Relaxed structures from a DFT study of SiH2F adsorbed on W(110)

They can include metastable forms and reference structures, such as a clean host or a free molecule. Learned potentials proposed many of the starting structures, and made any amorphous part.

A slab (FH2SiW64), relaxed in rev-vdW-DF2 with the first 32 atoms held:
68
Lattice="10.9878 0 0 -3.6626 10.3594 0 0 0 22.5" pbc="T T F"
W 0 0 6
W 2.747 0 6
W 5.494 0 6
W 8.241 0 6
W -0.916 2.59 6
W 1.831 2.59 6
W 4.578 2.59 6
W 7.325 2.59 6
W -1.831 5.18 6
W 0.916 5.18 6
W 3.663 5.18 6
W 6.41 5.18 6
W -2.747 7.769 6
W 0 7.769 6
W 2.747 7.769 6
W 5.494 7.769 6
W 0.916 1.295 8.243
W 3.663 1.295 8.243
W 6.41 1.295 8.243
W 9.156 1.295 8.243
W 0 3.885 8.243
W 2.747 3.885 8.243
W 5.494 3.885 8.243
W 8.241 3.885 8.243
W -0.916 6.475 8.243
W 1.831 6.475 8.243
W 4.578 6.475 8.243
W 7.325 6.475 8.243
W -1.831 9.064 8.243
W 0.916 9.064 8.243
W 3.663 9.064 8.243
W 6.41 9.064 8.243
W 2.739 0.006 10.495
W 5.485 0.001 10.493
W 10.979 0.008 10.496
W 1.829 2.593 10.495
W 4.576 2.594 10.488
W 7.331 2.578 10.493
W 10.064 2.602 10.482
W -1.817 5.189 10.486
W 0.937 5.197 10.46
W 3.669 5.177 10.487
W 6.424 5.171 10.5
W -0.005 7.774 10.494
W 2.75 7.774 10.495
W 5.499 7.761 10.486
W 8.238 7.773 10.488
W 4.571 10.337 10.465
W 6.383 1.289 12.639
W 1.822 6.462 12.644
W 3.655 9.054 12.64
W 9.143 1.246 12.689
W 0.925 1.305 12.689
W 3.648 1.295 12.663
W 0.039 3.916 12.66
W 2.759 3.877 12.666
W 5.483 3.883 12.67
W -0.926 6.488 12.654
W 4.577 6.466 12.655
W 7.316 6.492 12.669
W 6.419 9.038 12.657
W -1.839 9.082 12.663
W 0.91 9.059 12.664
W 8.191 3.923 12.751
H 9.066 1.317 14.526
Si 9.735 2.896 14.519
H 8.177 3.763 14.575
F 9.922 2.901 16.117

A slab (FH2SiW64), relaxed in rev-vdW-DF2 with the first 32 atoms held:
68
Lattice="10.9878 0 0 -3.6626 10.3594 0 0 0 22.5" pbc="T T F"
W 0 0 6
W 2.747 0 6
W 5.494 0 6
W 8.241 0 6
W -0.916 2.59 6
W 1.831 2.59 6
W 4.578 2.59 6
W 7.325 2.59 6
W -1.831 5.18 6
W 0.916 5.18 6
W 3.663 5.18 6
W 6.41 5.18 6
W -2.747 7.769 6
W 0 7.769 6
W 2.747 7.769 6
W 5.494 7.769 6
W 0.916 1.295 8.243
W 3.663 1.295 8.243
W 6.41 1.295 8.243
W 9.156 1.295 8.243
W 0 3.885 8.243
W 2.747 3.885 8.243
W 5.494 3.885 8.243
W 8.241 3.885 8.243
W -0.916 6.475 8.243
W 1.831 6.475 8.243
W 4.578 6.475 8.243
W 7.325 6.475 8.243
W -1.831 9.064 8.243
W 0.916 9.064 8.243
W 3.663 9.064 8.243
W 6.41 9.064 8.243
W 2.745 0.001 10.483
W 8.231 0.007 10.476
W 10.981 0.005 10.497
W -0.905 2.602 10.47
W 1.837 2.586 10.493
W 4.587 2.583 10.494
W 7.337 2.594 10.491
W -1.834 5.186 10.493
W 0.916 5.18 10.496
W 3.668 5.176 10.493
W 6.408 5.181 10.483
W -0.007 7.77 10.493
W 2.739 7.755 10.471
W 5.486 7.774 10.497
W 8.236 7.773 10.486
W 1.831 10.347 10.491
W 0.004 3.889 12.648
W 8.231 3.894 12.646
W 1.828 6.47 12.648
W 0.904 9.071 12.646
W 0.934 1.294 12.659
W 3.662 1.294 12.666
W 6.376 1.319 12.707
W 9.182 1.303 12.714
W 2.749 3.883 12.659
W 5.495 3.886 12.666
W -0.917 6.475 12.656
W 4.585 6.457 12.659
W 7.319 6.475 12.658
W 3.664 9.038 12.714
W 6.445 9.04 12.651
W -1.834 9.07 12.658
H 9.389 0.976 14.526
H 4.038 8.953 14.526
Si 7.788 0.32 14.572
F 7.731 0.359 16.178
